Relaxed crystal structures

LaCo (R-3m), relaxed in r2SCAN:
{"group": "R-3m", "cell": {"a": 4.692, "c": 22.965}, "sites": [["Co", "9e", 0.5, 0, 0], ["La", "6c", 0, 0, 0.0768], ["La", "3b", 0, 0, 0.5]]}

La2Co3Te (R-3m), relaxed in r2SCAN:
{"group": "R-3m", "cell": {"a": 4.562, "c": 24.828}, "sites": [["Co", "9e", 0.5, 0, 0], ["La", "6c", 0, 0, 0.08], ["Te", "3b", 0, 0, 0.5]]}

La5Co3Te4 (R-3m), relaxed in r2SCAN:
{"group": "R-3m", "cell": {"a": 4.58, "c": 59.038}, "sites": [["Co", "9e", 0.5, 0, 0], ["La", "6c", 0, 0, 0.0322], ["La", "6c", 0, 0, 0.2301], ["La", "3b", 0, 0, 0.5], ["Te", "6c", 0, 0, 0.4042], ["Te", "6c", 0, 0, 0.1347]]}

Ba3La2Co3Te4 (R-3m), relaxed in r2SCAN:
{"group": "R-3m", "cell": {"a": 4.71, "c": 62.956}, "sites": [["Co", "9e", 0.5, 0, 0], ["La", "6c", 0, 0, 0.0312], ["Ba", "6c", 0, 0, 0.2349], ["Ba", "3b", 0, 0, 0.5], ["Te", "6c", 0, 0, 0.3975], ["Te", "6c", 0, 0, 0.1325]]}

Rb7La2Co3 (R-3m), relaxed in r2SCAN:
{"group": "R-3m", "cell": {"a": 4.706, "c": 113.607}, "sites": [["Co", "9e", 0.5, 0, 0], ["La", "6c", 0, 0, 0.0156], ["Rb", "6c", 0, 0, 0.2436], ["Rb", "3b", 0, 0, 0.5], ["Rb", "6c", 0, 0, 0.3844], ["Rb", "6c", 0, 0, 0.1282]]}
